Relaxed structures from a DFT study of the reaction O-SiHCl2* + NH3 → O-SiHCl(NH2)* + HCl (co-reactant's ligand exchange; following O-H* + SiHCl3 → O-SiHCl2* + HCl; the grafted Si is bonded to one O of the surface) on α-cristobalite SiO2(101) with 4.9 single silanols per nm²

They can include metastable forms and reference structures, such as a clean host or a free molecule. Learned potentials proposed many of the starting structures, and made any amorphous part.

A slab (ClH18NO64Si33), relaxed in r2SCAN+rVV10 with the first 40 atoms held:
117
Lattice="12.8567 0 0 -2.0524 12.6918 0 0 0 27.5" pbc="T T F"
H 7.08 2.814 6
H 3.353 5.987 6
H -0.375 9.16 6
H 8.755 12.333 6
H 1.73 0.184 6.474
H 10.859 3.357 6.474
H 7.132 6.53 6.474
H 3.405 9.703 6.474
O 5.86 1.102 7.332
O 2.133 4.275 7.332
O 11.262 7.448 7.332
O 7.535 10.621 7.332
Si 6.589 2.542 7.355
Si 2.862 5.715 7.355
Si -0.866 8.888 7.355
Si 8.264 12.061 7.355
Si 2.254 0.294 7.843
O 9.266 0.518 7.774
Si 11.383 3.467 7.843
O 5.539 3.691 7.774
Si 7.656 6.64 7.843
O 1.812 6.864 7.774
Si 3.929 9.813 7.843
O 10.942 10.037 7.774
O 0 2.816 7.898
O 9.129 5.989 7.898
O 5.402 9.162 7.898
O 1.675 12.335 7.898
Si 5.232 0.017 8.345
O 2.383 1.84 8.29
Si 1.505 3.19 8.345
O 11.512 5.013 8.29
Si 10.634 6.363 8.345
O 7.785 8.186 8.29
Si 6.907 9.536 8.345
O 4.058 11.358 8.29
O 7.806 2.577 8.414
O 4.078 5.75 8.414
O 0.351 8.923 8.414
O 9.48 12.096 8.414
Si 9.109 1.721 8.847
O 10.408 2.679 8.862
Si 5.378 4.892 8.853
O 6.679 5.85 8.864
Si 1.649 8.065 8.852
O 2.954 9.019 8.865
Si 10.776 11.237 8.851
O -0.774 12.189 8.865
O 5.253 0.63 9.84
O 1.538 3.833 9.823
O 10.669 7.016 9.817
O 6.908 10.167 9.831
O 8.944 1.148 10.346
O 5.197 4.312 10.35
O 1.452 7.487 10.348
O 10.535 10.663 10.34
O 0.13 2.138 11.24
O 9.191 5.363 11.21
Si 4.599 0.395 11.297
Si 0.884 3.57 11.268
Si 9.994 6.768 11.255
O 5.469 8.545 11.314
Si 6.272 9.951 11.295
O 1.75 11.681 11.291
O 3.6 1.619 11.631
O -0.154 4.761 11.607
O 8.982 7.975 11.597
O 5.283 11.178 11.645
Si 9.447 1.394 11.866
Si 5.685 4.525 11.88
Si 1.93 7.68 11.882
Si 11.069 10.838 11.858
O -0.322 10.188 11.988
O 10.904 0.76 12.128
O 7.16 3.917 12.123
O 3.402 7.057 12.109
O 9.572 2.963 12.218
O 5.798 6.096 12.243
O 2.055 9.238 12.286
O -1.642 12.398 12.254
O 5.766 0.421 12.424
Si 12.461 1.098 12.374
O 2.046 3.608 12.392
Si 8.703 4.316 12.351
O 11.151 6.758 12.385
Si 4.937 7.452 12.389
O 7.454 9.969 12.396
Si 1.19 10.606 12.376
Si -0.388 5.892 12.744
O 8.376 0.659 12.823
Si 3.368 2.752 12.767
O 4.642 3.748 12.84
O 0.886 6.885 12.832
Si 8.759 9.088 12.755
O 10.043 10.066 12.845
Si 5.083 12.326 12.765
O -0.162 1.772 13.839
O 8.928 4.998 13.816
O 5.078 8.058 13.898
O 1.3 11.249 13.851
H 0.74 1.712 14.184
O 3.008 2.076 14.2
H 9.831 4.95 14.157
O -0.742 5.182 14.167
H 5.984 8.181 14.213
O 8.399 8.358 14.166
O 4.968 11.636 14.219
H -0.347 4.321 14.342
H 8.744 7.47 14.306
H 3.55 1.345 14.52
H 1.911 10.796 14.48
H 3.625 9.281 15.01
N 3.236 10.074 15.517
Si 4.316 11.4 15.667
Cl 5.25 0.332 16.261
H 2.768 9.749 16.353
H 5.388 11.26 16.665

A slab (ClH18NO64Si33), relaxed in r2SCAN+rVV10 with the first 40 atoms held:
117
Lattice="12.8567 0 0 -2.0524 12.6918 0 0 0 27.5" pbc="T T F"
H 7.08 2.814 6
H 3.353 5.987 6
H -0.375 9.16 6
H 8.755 12.333 6
H 1.73 0.184 6.474
H 10.859 3.357 6.474
H 7.132 6.53 6.474
H 3.405 9.703 6.474
O 5.86 1.102 7.332
O 2.133 4.275 7.332
O 11.262 7.448 7.332
O 7.535 10.621 7.332
Si 6.589 2.542 7.355
Si 2.862 5.715 7.355
Si -0.866 8.888 7.355
Si 8.264 12.061 7.355
Si 2.254 0.294 7.843
O 9.266 0.518 7.774
Si 11.383 3.467 7.843
O 5.539 3.691 7.774
Si 7.656 6.64 7.843
O 1.812 6.864 7.774
Si 3.929 9.813 7.843
O 10.942 10.037 7.774
O 0 2.816 7.898
O 9.129 5.989 7.898
O 5.402 9.162 7.898
O 1.675 12.335 7.898
Si 5.232 0.017 8.345
O 2.383 1.84 8.29
Si 1.505 3.19 8.345
O 11.512 5.013 8.29
Si 10.634 6.363 8.345
O 7.785 8.186 8.29
Si 6.907 9.536 8.345
O 4.058 11.358 8.29
O 7.806 2.577 8.414
O 4.078 5.75 8.414
O 0.351 8.923 8.414
O 9.48 12.096 8.414
Si 9.109 1.722 8.849
Si 10.78 11.239 8.848
O 10.409 2.677 8.863
Si 5.377 4.892 8.858
O 6.679 5.848 8.863
Si 1.643 8.064 8.851
O 2.954 9.013 8.867
O -0.773 12.192 8.865
O 5.273 0.635 9.835
O 1.55 3.841 9.818
O 10.666 7.019 9.817
O 6.914 10.123 9.852
O 1.372 7.503 10.338
O 10.569 10.668 10.342
O 8.946 1.155 10.353
O 5.197 4.313 10.356
O 0.148 2.127 11.209
O 9.212 5.352 11.212
Si 4.639 0.367 11.291
Si 0.901 3.56 11.26
Si 10.014 6.757 11.262
Si 6.312 9.917 11.336
O 1.834 11.627 11.276
O 5.515 8.519 11.43
O 3.597 1.552 11.632
O -0.148 4.733 11.614
O 9.004 7.96 11.631
O 5.327 11.157 11.665
Si 9.462 1.393 11.87
Si 5.681 4.508 11.893
O 3.399 6.969 11.894
Si 1.934 7.629 11.85
Si -1.736 10.856 11.852
O -0.271 10.208 11.999
O 10.925 0.761 12.115
O 7.166 3.908 12.111
O 9.578 2.959 12.24
O 5.773 6.062 12.306
O 2.079 9.177 12.309
O -1.602 12.415 12.252
O 5.807 0.413 12.413
Si 12.48 1.105 12.357
O 2.066 3.577 12.381
Si 8.704 4.314 12.353
O 11.183 6.748 12.377
Si 4.868 7.403 12.422
O 7.511 9.965 12.428
Si 1.26 10.566 12.362
O 8.412 0.641 12.84
Si 3.374 2.701 12.754
O 4.657 3.678 12.837
Si -0.371 5.866 12.75
O 0.919 6.836 12.835
Si 8.833 9.092 12.773
O 10.098 10.091 12.841
Si 5.114 12.312 12.772
O -0.151 1.797 13.817
O 8.908 5.012 13.814
O 1.4 11.279 13.82
O 4.712 7.904 13.932
H 0.758 1.769 14.15
O 3.005 1.996 14.178
H 9.815 5.004 14.152
O -0.744 5.155 14.168
O 8.625 8.414 14.237
O 4.949 11.642 14.228
H 3.387 1.127 14.346
H -0.393 4.271 14.32
H 8.589 7.452 14.274
H 5.294 8.518 14.433
H 1.865 10.812 14.522
H 7.045 9.627 15.213
N 6.11 9.618 15.607
Si 5.191 11.06 15.701
H 6.105 9.021 16.424
Cl 3.377 10.496 16.502
H 5.723 12.12 16.572
